Relaxed structures: monolayer Sb2Te3 on Al(100)

The learned potential PET-MAD placed the sheet on the contact. DFT then relaxed the sheet and the contact's outer planes.

The sheet on a slab of the contact (Al60Sb12Te18), relaxed in r2SCAN+rVV10:
90
Lattice="-8.5266 0 0 2.1317 -11.0764 0 0 0 32.2997" pbc="T T F"
Al -6.217 -8.307 6.996
Al -3.375 -8.307 6.996
Al -0.533 -8.307 6.996
Al -6.04 -5.538 6.996
Al -3.198 -5.538 6.996
Al -0.355 -5.538 6.996
Al -5.862 -2.769 6.996
Al -3.02 -2.769 6.996
Al -0.178 -2.769 6.996
Al -5.684 0 6.996
Al -2.842 0 6.996
Al 0 0 6.996
Al -4.885 -9.692 9.034
Al -2.043 -9.692 9.034
Al 0.799 -9.692 9.034
Al -4.707 -6.923 9.034
Al -1.865 -6.923 9.034
Al 0.977 -6.923 9.034
Al -7.372 -4.154 9.034
Al -4.53 -4.154 9.034
Al -1.688 -4.154 9.034
Al -7.194 -1.385 9.034
Al -4.352 -1.385 9.034
Al -1.51 -1.385 9.034
Al -6.217 -8.307 11.055
Al -3.375 -8.307 11.055
Al -0.533 -8.307 11.055
Al -6.04 -5.538 11.055
Al -3.198 -5.538 11.055
Al -0.355 -5.538 11.055
Al -5.862 -2.769 11.055
Al -3.02 -2.769 11.055
Al -0.178 -2.769 11.055
Al -5.684 0 11.055
Al -2.842 0 11.055
Al 0 0 11.055
Al -4.885 -9.692 13.073
Al -2.043 -9.692 13.073
Al 0.799 -9.692 13.073
Al -4.707 -6.923 13.073
Al -1.865 -6.923 13.073
Al 0.977 -6.923 13.073
Al -7.372 -4.154 13.073
Al -4.53 -4.154 13.073
Al -1.688 -4.154 13.073
Al -7.194 -1.385 13.073
Al -4.352 -1.385 13.073
Al -1.51 -1.385 13.073
Al -3.519 -11.075 15.096
Al -0.713 -11.064 15.123
Al 2.113 -11.073 15.091
Al -6.194 -8.312 15.112
Al -3.399 -8.309 15.107
Al -0.531 -8.304 15.092
Al -0.35 -5.57 15.107
Al -6.055 -5.538 15.082
Al -3.185 -5.524 15.09
Al -5.874 -2.763 15.089
Al -3.017 -2.781 15.064
Al -0.181 -2.743 15.108
Te -4.76 -4.206 17.698
Te -0.503 -4.19 17.839
Te -6.91 -0.482 17.795
Te -6.912 -7.89 17.908
Te -2.613 -7.884 17.871
Te -2.631 -0.492 17.947
Sb -2.657 -10.35 19.63
Sb -4.756 -6.651 19.57
Sb -6.857 -2.986 19.574
Sb 1.666 -10.316 19.695
Sb -2.672 -3.016 19.679
Sb -0.493 -6.586 19.772
Te -4.762 -9.095 21.641
Te -6.885 -5.402 21.628
Te -4.767 -1.739 21.619
Te -0.5 -1.742 21.64
Te -0.508 -9.102 21.667
Te -2.64 -5.416 21.655
Sb -6.903 -7.881 23.632
Sb -0.494 -4.192 23.627
Sb -6.913 -0.491 23.61
Sb -2.619 -0.509 23.609
Sb -2.623 -7.899 23.697
Sb -4.762 -4.175 23.716
Te -2.636 -10.351 25.345
Te 1.631 -10.347 25.327
Te -0.495 -6.657 25.356
Te -4.773 -6.638 25.375
Te -2.619 -2.957 25.354
Te -6.903 -2.948 25.354

The sheet on a slab of the contact (Al72Sb12Te18), relaxed in r2SCAN+rVV10:
102
Lattice="-8.5266 0 0 2.1317 -11.0764 0 0 0 34.3172" pbc="T T F"
Al -4.885 -9.692 6.977
Al -2.043 -9.692 6.977
Al 0.799 -9.692 6.977
Al -4.707 -6.923 6.977
Al -1.865 -6.923 6.977
Al 0.977 -6.923 6.977
Al -7.372 -4.154 6.977
Al -4.53 -4.154 6.977
Al -1.688 -4.154 6.977
Al -7.194 -1.385 6.977
Al -4.352 -1.385 6.977
Al -1.51 -1.385 6.977
Al -6.217 -8.307 9.028
Al -3.375 -8.307 9.028
Al -0.533 -8.307 9.028
Al -6.04 -5.538 9.028
Al -3.198 -5.538 9.028
Al -0.355 -5.538 9.028
Al -5.862 -2.769 9.028
Al -3.02 -2.769 9.028
Al -0.178 -2.769 9.028
Al -5.684 0 9.028
Al -2.842 0 9.028
Al 0 0 9.028
Al -4.885 -9.692 11.054
Al -2.043 -9.692 11.054
Al 0.799 -9.692 11.054
Al -4.707 -6.923 11.054
Al -1.865 -6.923 11.054
Al 0.977 -6.923 11.054
Al -7.372 -4.154 11.054
Al -4.53 -4.154 11.054
Al -1.688 -4.154 11.054
Al -7.194 -1.385 11.054
Al -4.352 -1.385 11.054
Al -1.51 -1.385 11.054
Al -6.217 -8.307 13.062
Al -3.375 -8.307 13.062
Al -0.533 -8.307 13.062
Al -6.04 -5.538 13.062
Al -3.198 -5.538 13.062
Al -0.355 -5.538 13.062
Al -5.862 -2.769 13.062
Al -3.02 -2.769 13.062
Al -0.178 -2.769 13.062
Al -5.684 0 13.062
Al -2.842 0 13.062
Al 0 0 13.062
Al -4.885 -9.692 15.092
Al -2.043 -9.692 15.092
Al 0.799 -9.692 15.092
Al -4.707 -6.923 15.092
Al -1.865 -6.923 15.092
Al 0.977 -6.923 15.092
Al -7.372 -4.154 15.092
Al -4.53 -4.154 15.092
Al -1.688 -4.154 15.092
Al -7.194 -1.385 15.092
Al -4.352 -1.385 15.092
Al -1.51 -1.385 15.092
Al -3.511 -11.072 17.128
Al 2.108 -11.069 17.126
Al -6.188 -8.318 17.149
Al -3.408 -8.31 17.143
Al -0.535 -8.309 17.124
Al -0.347 -5.57 17.145
Al -6.059 -5.54 17.12
Al -3.175 -5.532 17.124
Al -5.874 -2.76 17.123
Al -3.021 -2.773 17.096
Al -0.176 -2.743 17.145
Al -0.713 -11.062 17.16
Te -4.764 -4.2 19.717
Te -6.913 -0.479 19.816
Te -6.916 -7.88 19.932
Te -2.612 -7.877 19.896
Te -0.507 -4.185 19.861
Te -2.633 -0.494 19.978
Sb -4.76 -6.639 21.596
Sb -6.865 -2.982 21.597
Sb -2.661 -10.342 21.663
Sb 1.658 -10.317 21.717
Sb -2.67 -3.011 21.704
Sb -0.5 -6.583 21.793
Te -4.763 -9.087 23.675
Te -0.509 -9.102 23.687
Te -6.887 -5.401 23.658
Te -2.643 -5.419 23.695
Te -4.768 -1.735 23.652
Te -0.502 -1.743 23.652
Sb -6.91 -0.489 25.638
Sb -2.621 -0.509 25.636
Sb -6.901 -7.877 25.666
Sb -2.627 -7.894 25.714
Sb -4.765 -4.174 25.739
Sb -0.495 -4.201 25.656
Te -2.636 -10.358 27.366
Te 1.63 -10.342 27.36
Te -4.77 -6.642 27.401
Te -0.497 -6.647 27.389
Te -2.624 -2.956 27.381
Te -6.907 -2.943 27.384
